Relaxed structures from a DFT study of an adlayer of (CH3)3CN on Si-terminated Mo5Si3(110)

They can include metastable forms and reference structures, such as a clean host or a free molecule. Learned potentials proposed many of the starting structures, and made any amorphous part.

A slab (C36H81Mo50N9Si40), relaxed in rev-vdW-DF2 with the first 35 atoms held:
216
Lattice="14.0363 0 0 -6.6495 11.9353 0 0 0 25" pbc="T T F"
Si 1.071 0.597 6
Si 3.213 1.79 6
Si 5.356 2.984 6
Si 7.498 4.177 6
Si 9.64 5.371 6
Si -2.254 6.564 6
Si -0.111 7.758 6
Si 2.031 8.951 6
Si 4.173 10.145 6
Si 6.316 11.339 6
Mo 5.286 0.589 7.01
Mo 10.893 0.604 7.01
Mo 1.141 2.991 7.01
Mo 9.571 2.977 7.01
Mo -0.181 5.364 7.01
Mo 5.425 5.378 7.01
Mo -4.326 7.765 7.01
Mo 4.104 7.751 7.01
Mo -5.648 10.138 7.01
Mo -0.042 10.152 7.01
Si 8.089 0.597 7.129
Si -1.662 2.984 7.129
Si 2.622 5.371 7.129
Si 6.907 7.758 7.129
Si -2.845 10.145 7.129
Mo 2.634 0.311 8.058
Mo -0.491 0.882 8.058
Mo 6.918 2.699 8.058
Mo 3.793 3.269 8.058
Mo -2.833 5.086 8.058
Mo 8.078 5.656 8.058
Mo 1.451 7.473 8.058
Mo -1.674 8.043 8.058
Mo 5.736 9.86 8.058
Mo 2.611 10.43 8.058
Si 9.109 3.756 9.339
Si 3.614 8.562 9.34
Si 4.817 1.401 9.426
Si 1.603 2.176 9.391
Mo 11.298 2.377 9.383
Mo -0.612 3.544 9.395
Si 5.843 4.551 9.384
Mo 1.535 4.773 9.38
Mo 3.64 5.949 9.448
Si -0.617 6.194 9.381
Si -3.859 6.965 9.357
Mo 5.804 7.171 9.403
Mo -3.931 9.546 9.426
Si -6.099 10.958 9.411
Si 4.692 11.71 9.368
Mo 0.35 11.919 9.435
Mo 9.113 1.142 9.491
Mo 7.932 8.322 9.452
Si 0.399 9.352 9.469
Mo -1.818 10.714 9.527
Mo 8.04 5.636 10.645
Mo -2.803 5.059 10.683
Mo 2.619 0.259 10.766
Mo 13.486 0.872 10.808
Mo 6.869 2.666 10.758
Mo 3.796 3.297 10.801
Mo 1.424 7.472 10.787
Mo -1.69 8.089 10.79
Mo 5.807 9.895 10.763
Mo 2.582 10.365 10.761
Mo 4.123 7.796 11.636
Mo 10.922 0.591 11.693
Mo 1.093 3.05 11.713
Mo 9.518 3.002 11.69
Si 12.355 2.967 11.719
Mo -0.166 5.258 11.691
Mo 9.653 7.737 11.728
Si 2.557 5.344 11.823
Mo 5.378 5.36 11.763
Mo 8.326 10.061 11.833
Si 8.057 0.546 11.932
Mo 5.309 0.627 11.87
Si 6.814 7.682 11.854
Si -2.865 10.134 11.919
Mo 0.006 10.131 12.029
Si 9.613 5.326 12.57
Si 4.164 10.194 12.629
Si 1.016 0.491 12.697
Si 3.254 1.792 12.705
Si 7.407 4.204 12.657
Si -2.378 6.596 12.661
Si -0.17 7.686 12.842
N 3.744 6.154 12.927
N 9.36 1.347 12.962
N 8.099 8.245 13.039
N -1.66 10.878 13.142
Si 6.391 11.128 13.347
Si 5.567 2.694 13.553
N 1.76 1.733 13.716
H 11.407 2.494 13.952
N -1.183 6.567 13.957
H 2.848 8.431 13.981
H -4.074 11.176 14.158
H 0.098 3.688 14.285
H -1.764 4.12 14.334
H 1.625 5.296 14.276
H 6.056 7.408 14.329
H -2.483 8.749 14.335
Si 0.97 9.617 14.316
C 9.593 1.492 14.43
C 3.507 6.454 14.362
H 4.57 8.377 14.389
H 2.682 3.885 14.548
C 8.05 7.995 14.522
H 11.67 0.839 14.568
H -0.63 2.098 14.624
H 7.718 5.85 14.591
C 3.604 7.94 14.616
H -4.182 9.078 14.572
C -1.959 10.826 14.6
C 11.06 1.742 14.665
H 9.261 3.614 14.679
H 9.441 6.295 14.654
H 1.435 7.004 14.658
H 2.997 11.295 14.659
H 10.751 4.859 14.825
H 5.514 5.783 14.792
C 2.089 6.137 14.798
H 6.247 9.115 14.826
H 3.481 0.611 14.874
H 7.795 2.627 14.904
C -3.298 11.463 14.875
H 8.054 0.127 14.972
C 0.081 2.846 14.994
C 8.437 6.591 14.967
C 6.619 8.1 14.955
N 6.466 11.194 15.004
C 9.136 0.23 15.101
H 5.727 0.717 15.135
C 1.452 2.235 15.088
C 8.875 2.664 15.064
C -2.241 4.701 15.122
C -1.997 9.395 15.071
H 8.445 10.013 15.107
N 5.646 2.796 15.188
C 4.512 5.722 15.224
C 8.936 9.036 15.153
H 4.294 4.661 15.298
H -1.01 8.979 15.286
C 2.526 3.226 15.404
C -1.54 6.028 15.351
H -3.326 7.301 15.517
C -1.023 11.621 15.483
H 3.469 2.701 15.577
H 3.336 8.165 15.65
H -0.047 11.166 15.642
H 11.206 2.148 15.667
H 0.899 0.294 15.874
H 2.111 5.932 15.872
N 1.155 9.303 15.869
H -3.633 11.164 15.873
H -0.259 3.193 15.976
H 0.335 5.088 15.965
H 6.492 7.788 16.002
H -2.56 9.361 16.007
H 4.041 10.386 16.007
H 9.074 2.637 16.146
H -2.262 4.12 16.055
H 8.41 6.556 16.067
C -2.561 6.86 16.149
H 9.357 0.254 16.172
C 1.417 1.196 16.21
H 7.757 4.313 16.207
H 4.524 6.165 16.233
H -4.851 8.8 16.198
H 2.278 3.819 16.294
C -0.353 5.865 16.284
H 0.182 6.813 16.374
C 6.088 11.069 16.423
H -1.493 11.663 16.479
H 2.412 0.955 16.592
H 7.406 1.367 16.575
C 5.977 3.067 16.596
H 6.309 5.247 16.595
H 5.123 9.099 16.572
H 12.922 1.331 16.715
H -2.095 7.645 16.741
C 4.874 10.156 16.676
C 6.852 4.327 16.815
H -3.061 6.173 16.851
H 11.292 0.697 16.999
H 7.382 9.392 17.043
C 12.361 0.484 17.109
H 0.858 1.627 17.052
C 6.721 1.868 17.256
H 4.173 4.158 17.325
H -0.736 5.588 17.28
C 1.186 9.298 17.325
C 7.198 10.432 17.318
H -5.885 10.971 17.304
H 4.088 2.382 17.514
C 4.754 3.255 17.537
H 1.843 7.206 17.528
H 6.003 1.125 17.625
H 3.173 8.392 17.602
H -0.939 9.792 17.59
H 2.652 10.908 17.611
H 0.955 11.451 17.625
H -0.583 8.047 17.721
H 4.547 10.306 17.715
H 7.158 4.373 17.873
C 2.128 8.206 17.881
C -0.211 9.05 17.942
C 1.638 10.648 17.918
H 7.296 2.224 18.124
H 12.564 0.407 18.188
H 6.83 10.432 18.355
H 5.145 3.345 18.562
H 2.074 8.203 18.98
H -0.138 9.139 19.036
H 1.626 10.579 19.017

A slab (C40H90Mo50N10Si40), relaxed in rev-vdW-DF2 with the first 35 atoms held:
230
Lattice="14.0363 0 0 -6.6495 11.9353 0 0 0 25" pbc="T T F"
Si 1.071 0.597 6
Si 3.213 1.79 6
Si 5.356 2.984 6
Si 7.498 4.177 6
Si 9.64 5.371 6
Si -2.254 6.564 6
Si -0.111 7.758 6
Si 2.031 8.951 6
Si 4.173 10.145 6
Si 6.316 11.339 6
Mo 5.286 0.589 7.01
Mo 10.893 0.604 7.01
Mo 1.141 2.991 7.01
Mo 9.571 2.977 7.01
Mo -0.181 5.364 7.01
Mo 5.425 5.378 7.01
Mo -4.326 7.765 7.01
Mo 4.104 7.751 7.01
Mo -5.648 10.138 7.01
Mo -0.042 10.152 7.01
Si 8.089 0.597 7.129
Si -1.662 2.984 7.129
Si 2.622 5.371 7.129
Si 6.907 7.758 7.129
Si -2.845 10.145 7.129
Mo 2.634 0.311 8.058
Mo -0.491 0.882 8.058
Mo 6.918 2.699 8.058
Mo 3.793 3.269 8.058
Mo -2.833 5.086 8.058
Mo 8.078 5.656 8.058
Mo 1.451 7.473 8.058
Mo -1.674 8.043 8.058
Mo 5.736 9.86 8.058
Mo 2.611 10.43 8.058
Mo 9.192 1.193 9.393
Si 4.844 1.417 9.381
Si 1.59 2.175 9.378
Mo -0.557 3.579 9.392
Si 9.125 3.808 9.377
Si 5.873 4.559 9.382
Mo 3.727 5.967 9.393
Si -0.625 6.194 9.38
Si 10.16 6.951 9.381
Mo 8.011 8.353 9.393
Si 3.662 8.579 9.381
Si 0.406 9.333 9.377
Mo -1.739 10.739 9.392
Si -6.094 10.969 9.378
Si 4.692 11.724 9.383
Mo 7.059 0.043 9.454
Mo 11.342 2.432 9.452
Mo 1.591 4.818 9.454
Mo 5.876 7.204 9.453
Mo -3.877 9.593 9.453
Mo 2.702 0.362 10.748
Mo -2.765 5.137 10.749
Mo 1.517 7.52 10.749
Mo 13.518 0.88 10.778
Mo 6.982 2.743 10.754
Mo 3.767 3.266 10.77
Mo 8.047 5.654 10.771
Mo -1.697 8.04 10.778
Mo 5.801 9.908 10.753
Mo 2.581 10.428 10.766
Mo 5.27 0.629 11.746
Mo 9.552 3.022 11.735
Mo -0.192 5.408 11.741
Mo 4.086 7.793 11.746
Mo -5.662 10.184 11.735
Si 8.104 0.649 11.786
Mo 10.978 0.589 11.772
Si -1.644 3.043 11.777
Mo 1.233 2.97 11.764
Si 2.641 5.423 11.784
Mo 5.515 5.36 11.771
Mo -4.237 7.745 11.77
Si 6.924 7.816 11.782
Mo 0.049 10.132 11.763
Si -2.825 10.2 11.778
Si 1.128 0.63 12.675
Si 5.4 3.012 12.678
Si 9.688 5.401 12.669
Si -0.051 7.791 12.682
Si 4.215 10.175 12.671
N 11.136 2.319 12.951
N 1.387 4.68 12.957
N 5.676 7.08 12.961
N -4.082 9.47 12.951
N 0.205 11.835 12.962
Si 7.602 4.162 13.313
Si -2.14 6.586 13.319
Si 6.407 11.373 13.3
Si 3.349 1.764 13.351
Si 2.182 8.896 13.36
H 8.957 1.17 14.109
H -0.796 3.637 14.131
H 3.479 5.972 14.12
H 7.817 8.327 14.101
H -1.696 9.045 14.14
H -1.999 10.815 14.144
H -0.52 1.863 14.155
H 3.774 4.203 14.159
H 8.057 6.551 14.189
H 2.592 11.336 14.17
C 7.174 0.034 14.41
C 11.449 2.495 14.393
C 1.702 4.819 14.405
C 6.003 7.241 14.403
C -3.771 9.635 14.395
C 8.645 0.223 14.569
H 6.957 2.162 14.583
C -1.117 2.679 14.564
H 11.249 4.629 14.551
C 3.172 5.017 14.567
H 1.47 6.945 14.583
C 7.477 7.393 14.569
H 5.851 9.379 14.556
C -2.304 9.847 14.564
H -4.025 11.761 14.562
H 11.012 0.403 14.804
H 1.241 2.716 14.782
H 9.717 3.709 14.833
H 5.553 5.152 14.825
H 9.829 7.534 14.786
H 4.301 8.491 14.846
H 0.065 9.864 14.783
H -5.529 10.808 14.841
H 5.438 1.232 14.868
H -0.043 6.008 14.861
N 6.615 11.489 14.946
C 6.524 1.244 14.991
N 3.535 1.853 14.999
C 10.805 3.716 14.956
N 7.796 4.25 14.959
C 1.044 6.023 14.985
N -1.938 6.687 14.967
C 5.388 8.478 14.966
N 2.372 8.985 15.006
C -4.444 10.836 14.966
C 11.003 1.375 15.29
C 1.295 3.672 15.295
C 5.541 6.128 15.303
C -4.182 8.496 15.29
C 0.116 10.82 15.298
H 8.856 0.271 15.637
H -0.917 2.704 15.634
H 3.382 5.051 15.636
H 7.677 7.454 15.638
H -2.1 9.857 15.634
H 10.031 1.599 15.704
H 5.532 3.161 15.738
H 9.814 5.606 15.736
H 4.567 6.361 15.704
H 4.355 10.375 15.698
H 1.247 0.781 15.784
H 0.367 3.898 15.805
H 0.092 7.918 15.796
H 8.908 8.714 15.766
H -0.813 11.044 15.806
H 11.007 3.718 16.03
H 5.588 8.476 16.041
H -4.237 10.84 16.039
H 6.729 1.24 16.064
H 11.685 1.352 16.129
H 2.047 3.601 16.065
H 1.251 6.02 16.058
H -3.455 8.449 16.086
H 0.867 10.747 16.07
H 6.213 6.11 16.151
C 3.221 1.618 16.424
H 8.394 2 16.45
C 7.493 4.017 16.384
H -1.325 4.437 16.415
C -2.253 6.442 16.391
C 2.061 8.761 16.433
H 7.267 9.244 16.39
C 6.307 11.236 16.369
H 2.927 6.731 16.515
H -2.53 11.535 16.461
C 6.036 3.572 16.616
C 10.323 5.997 16.62
C 4.853 10.773 16.586
C 1.759 1.188 16.659
C 0.602 8.325 16.671
H -0.644 1.448 16.91
H 7.92 6.173 16.899
H -1.789 8.587 16.917
H 2.468 10.926 16.942
C 4.137 0.524 17.038
H 1.166 2.03 17.015
C 8.417 2.935 17.008
H 3.653 3.774 16.95
H 5.434 4.408 16.972
C -1.333 5.351 17.007
H 9.723 6.825 16.997
H 0.008 9.166 17.028
C 7.238 10.153 16.987
H 4.242 11.595 16.957
H 5.172 0.864 17.125
H 9.452 3.278 17.081
H -0.306 5.703 17.122
C 2.981 7.677 17.055
H 4.024 8.004 17.094
H -5.778 10.519 17.117
C 13.128 0.506 17.384
C 3.416 2.827 17.432
H 6.019 2.817 17.41
C 7.685 5.229 17.386
H 10.306 5.224 17.396
C -2.064 7.652 17.399
C 2.255 9.978 17.431
H 4.839 10 17.362
H 1.736 0.436 17.457
H 0.583 7.572 17.468
H 12.201 0.659 17.952
H 8.064 2.729 18.031
H 2.503 2.971 18.026
H -1.712 5.106 18.012
H 6.774 5.372 17.984
H -2.989 7.823 17.967
H 6.851 9.897 17.986
H 1.35 10.108 18.039
H -0.13 0.287 18.123
H 3.776 0.301 18.055
H 4.219 2.618 18.146
H 8.49 5.024 18.099
H -1.288 7.427 18.137
H 2.65 7.496 18.09
H 3.073 9.785 18.132

A slab (C40H90Mo50N10Si40), relaxed in rev-vdW-DF2 with the first 35 atoms held:
230
Lattice="14.0363 0 0 -6.6495 11.9353 0 0 0 25" pbc="T T F"
Si 1.071 0.597 6
Si 3.213 1.79 6
Si 5.356 2.984 6
Si 7.498 4.177 6
Si 9.64 5.371 6
Si -2.254 6.564 6
Si -0.111 7.758 6
Si 2.031 8.951 6
Si 4.173 10.145 6
Si 6.316 11.339 6
Mo 5.286 0.589 7.01
Mo 10.893 0.604 7.01
Mo 1.141 2.991 7.01
Mo 9.571 2.977 7.01
Mo -0.181 5.364 7.01
Mo 5.425 5.378 7.01
Mo -4.326 7.765 7.01
Mo 4.104 7.751 7.01
Mo -5.648 10.138 7.01
Mo -0.042 10.152 7.01
Si 8.089 0.597 7.129
Si -1.662 2.984 7.129
Si 2.622 5.371 7.129
Si 6.907 7.758 7.129
Si -2.845 10.145 7.129
Mo 2.634 0.311 8.058
Mo -0.491 0.882 8.058
Mo 6.918 2.699 8.058
Mo 3.793 3.269 8.058
Mo -2.833 5.086 8.058
Mo 8.078 5.656 8.058
Mo 1.451 7.473 8.058
Mo -1.674 8.043 8.058
Mo 5.736 9.86 8.058
Mo 2.611 10.43 8.058
Si -0.646 6.165 9.318
Si 10.151 6.943 9.337
Si 4.702 11.727 9.341
Mo 9.188 1.192 9.389
Si 4.824 1.425 9.371
Si 1.6 2.143 9.399
Mo -0.559 3.563 9.378
Si 9.133 3.806 9.405
Si 5.875 4.564 9.37
Mo 3.717 5.957 9.405
Mo 8.007 8.344 9.427
Si 3.678 8.581 9.361
Si 0.395 9.37 9.378
Mo -1.762 10.755 9.411
Si -6.065 10.915 9.446
Mo 7.054 0.063 9.461
Mo 11.348 2.422 9.457
Mo 1.589 4.809 9.468
Mo 5.879 7.199 9.479
Mo -3.866 9.585 9.496
Mo 13.554 0.843 10.706
Mo 6.978 2.771 10.747
Mo -2.782 5.146 10.719
Mo 1.544 7.525 10.677
Mo -1.708 8.03 10.675
Mo 5.791 9.932 10.747
Mo 2.573 10.406 10.746
Mo 2.677 0.278 10.833
Mo 3.723 3.252 10.769
Mo 8.046 5.634 10.816
Mo -0.167 5.39 11.609
Mo 5.259 0.646 11.707
Mo 10.893 0.574 11.675
Mo 5.447 5.333 11.737
Mo 9.682 7.71 11.682
Mo 4.064 7.788 11.71
Si 8.179 0.694 11.816
Si -1.612 3.026 11.799
Mo 1.153 2.971 11.771
Mo 9.633 2.993 11.777
Mo 0.041 10.174 11.776
Si 2.639 5.426 11.873
Si 6.916 7.801 11.877
Si -2.786 10.131 11.891
Mo 8.406 10.086 11.988
Si -0.091 7.776 12.505
Si 1.018 0.59 12.698
Si 5.362 3.009 12.666
Si 9.789 5.428 12.712
Si 4.234 10.188 12.661
N 6.875 0.072 12.923
N 1.283 4.759 12.944
N 5.613 7.052 12.943
N 11.334 2.156 12.989
N -3.904 9.216 13.074
Si 3.193 1.689 13.194
Si 7.756 4.112 13.24
Si 2.027 9.124 13.282
H -1.132 4.786 13.898
H -2.303 7.305 13.976
H -0.396 2.927 14.104
H 4.129 5.432 14.25
H -1.335 8.796 14.219
H 8.813 1.273 14.298
H 7.424 8.023 14.344
Si 7.456 10.551 14.25
H 10.691 0.136 14.427
C 6.955 0.236 14.408
C 1.02 5.046 14.377
H 2.637 6.5 14.443
C 5.615 6.997 14.43
C 11.649 2.097 14.474
H 1.005 7.19 14.468
C -3.499 9.003 14.508
H -1.36 10.9 14.507
H 2.323 11.427 14.51
H -0.39 1.231 14.583
H 7.657 6.283 14.625
C -2.194 8.222 14.575
H -3.047 11.154 14.647
C -0.895 2.193 14.738
H 6.723 2.392 14.703
H 11.273 4.22 14.68
C -0.483 5.173 14.703
H 5.338 9.127 14.707
H 0.199 10.059 14.733
C 8.399 0.378 14.786
N 3.179 1.4 14.825
H 5.176 1.43 14.767
H -0.758 6.222 14.849
C 1.616 6.347 14.796
H 9.432 7.182 14.829
H 3.822 8.194 14.78
H 1.405 2.989 14.918
H 9.868 3.206 14.941
N 7.862 4.168 14.883
H 5.685 4.879 14.904
C 4.964 5.702 14.909
C 7.037 7.146 14.868
N 2.051 9.123 14.937
C 6.248 1.445 14.977
H 2.785 4.066 14.982
C 4.885 8.17 15.014
C -0.375 10.955 14.966
C 11.213 0.781 15.137
C 10.945 3.27 15.116
C 1.715 3.997 15.181
C -3.422 10.317 15.239
C -4.441 8.148 15.313
H 12.08 0.211 15.476
H 8.659 8.664 15.514
H -0.74 4.636 15.625
H -1.996 7.937 15.617
H -4.413 10.62 15.595
H -0.741 2.461 15.793
H 4.404 3.413 15.785
N 7.21 10.732 15.808
H 8.496 0.526 15.861
H 9.978 5.337 15.856
H 4.568 5.813 15.928
H 1.607 6.366 15.886
H 7.11 7.352 15.941
H 10.562 0.957 16.001
H 6.354 1.384 16.067
H 4.994 8.101 16.092
H -2.779 10.169 16.112
H -0.503 11.017 16.051
H 11.144 3.296 16.197
H 1.545 4.187 16.248
C 3.246 1.599 16.281
C 8.077 4.285 16.331
H -3.966 7.968 16.289
H -0.377 9.097 16.348
H 1.319 0.672 16.447
C 1.847 8.986 16.391
H 9.14 2.335 16.506
H 3.08 7.102 16.635
H 0.236 7.462 16.621
H 4.969 0.255 16.739
C 4.003 2.908 16.666
C 9.236 5.275 16.656
H 1.217 2.412 16.754
H 8.832 6.28 16.818
C 0.419 8.524 16.818
H 3.023 10.795 16.791
C 1.833 1.527 16.899
H 6.598 5.836 16.916
C 8.391 2.927 17.027
H 1.264 11.035 16.995
C 3.984 0.507 17.123
H 7.483 2.324 17.136
H 6.003 4.169 17.061
H 5.015 9.875 17.115
C 2.088 10.329 17.13
H 3.366 3.616 17.216
C 6.878 4.811 17.164
C 2.805 8.01 17.17
H -3.252 11.533 17.232
H 4.851 2.668 17.318
C 7.002 10.702 17.251
H -0.422 0.984 17.378
H 3.724 8.513 17.475
H 6.278 8.647 17.459
H 9.75 4.975 17.582
H 8.649 9.313 17.624
H 12.047 0.209 17.665
C 5.944 9.675 17.658
C 13.13 0.113 17.821
H -1.346 3.845 17.768
H -4.935 11.02 17.85
H 0.332 8.664 17.907
H 1.909 1.361 17.985
H 8.764 3.135 18.041
H 0.688 5.347 18.02
C 8.299 10.292 17.98
H 4.109 0.922 18.134
H 2.289 7.712 18.095
H 7.183 4.801 18.223
H 2.173 10.127 18.209
H 5.742 9.766 18.737
Si -2.425 7.345 18.848
H 13.311 0.132 18.907
C -1.369 3.7 18.858
H -0.782 2.802 19.105
C 0.661 5.161 19.104
H 8.091 10.206 19.059
H 11.623 3.533 19.162
N -1.574 6.084 19.23
H 1.28 4.277 19.324
C -0.791 4.938 19.567
H 1.097 6.033 19.613
C -0.824 4.726 21.091
H -0.222 3.848 21.371
H -1.858 4.568 21.43
H -0.421 5.609 21.607

A slab (Mo50Si40), relaxed in rev-vdW-DF2 with the first 35 atoms held:
90
Lattice="14.0363 0 0 -6.6495 11.9353 0 0 0 25" pbc="T T F"
Si 1.071 0.597 6
Si 3.213 1.79 6
Si 5.356 2.984 6
Si 7.498 4.177 6
Si 9.64 5.371 6
Si -2.254 6.564 6
Si -0.111 7.758 6
Si 2.031 8.951 6
Si 4.173 10.145 6
Si 6.316 11.339 6
Mo 5.286 0.589 7.01
Mo 10.893 0.604 7.01
Mo 1.141 2.991 7.01
Mo 9.571 2.977 7.01
Mo -0.181 5.364 7.01
Mo 5.425 5.378 7.01
Mo -4.326 7.765 7.01
Mo 4.104 7.751 7.01
Mo -5.648 10.138 7.01
Mo -0.042 10.152 7.01
Si 8.089 0.597 7.129
Si -1.662 2.984 7.129
Si 2.622 5.371 7.129
Si 6.907 7.758 7.129
Si -2.845 10.145 7.129
Mo 2.634 0.311 8.058
Mo -0.491 0.882 8.058
Mo 6.918 2.699 8.058
Mo 3.793 3.269 8.058
Mo -2.833 5.086 8.058
Mo 8.078 5.656 8.058
Mo 1.451 7.473 8.058
Mo -1.674 8.043 8.058
Mo 5.736 9.86 8.058
Mo 2.611 10.43 8.058
Mo 7.036 0.012 9.428
Mo 9.143 1.181 9.428
Si 4.838 1.394 9.379
Si 1.589 2.187 9.378
Mo 11.321 2.399 9.428
Mo -0.609 3.569 9.428
Si 9.123 3.78 9.378
Si 5.873 4.575 9.378
Mo 1.57 4.786 9.428
Mo 3.676 5.957 9.428
Si -0.628 6.168 9.378
Si -3.878 6.962 9.378
Mo 5.855 7.173 9.428
Mo 7.961 8.344 9.428
Si 3.657 8.556 9.378
Si 0.407 9.349 9.378
Mo -3.897 9.56 9.428
Mo -1.791 10.73 9.428
Si -6.095 10.942 9.378
Si 4.691 11.735 9.378
Mo 2.647 0.287 10.726
Mo -0.505 0.907 10.726
Mo 6.931 2.674 10.726
Mo 3.78 3.295 10.726
Mo -2.819 5.06 10.725
Mo 8.066 5.682 10.725
Mo 1.465 7.448 10.725
Mo -1.686 8.068 10.726
Mo 5.75 9.836 10.727
Mo 2.598 10.455 10.727
Mo 5.287 0.591 11.731
Mo 10.891 0.601 11.73
Mo 1.14 2.99 11.731
Mo 9.571 2.979 11.731
Mo -0.18 5.365 11.731
Mo 5.427 5.377 11.731
Mo -4.325 7.765 11.731
Mo 4.106 7.751 11.73
Mo -5.645 10.139 11.73
Mo -0.041 10.15 11.73
Si 8.089 0.597 11.84
Si -1.663 2.983 11.841
Si 2.623 5.371 11.84
Si 6.908 7.758 11.84
Si -2.843 10.146 11.84
Si 1.071 0.597 12.755
Si 3.214 1.792 12.752
Si 5.356 2.984 12.757
Si 7.5 4.177 12.752
Si 9.642 5.372 12.755
Si -2.252 6.563 12.753
Si -0.11 7.757 12.756
Si 2.031 8.949 12.752
Si 4.175 10.144 12.757
Si 6.316 11.338 12.753
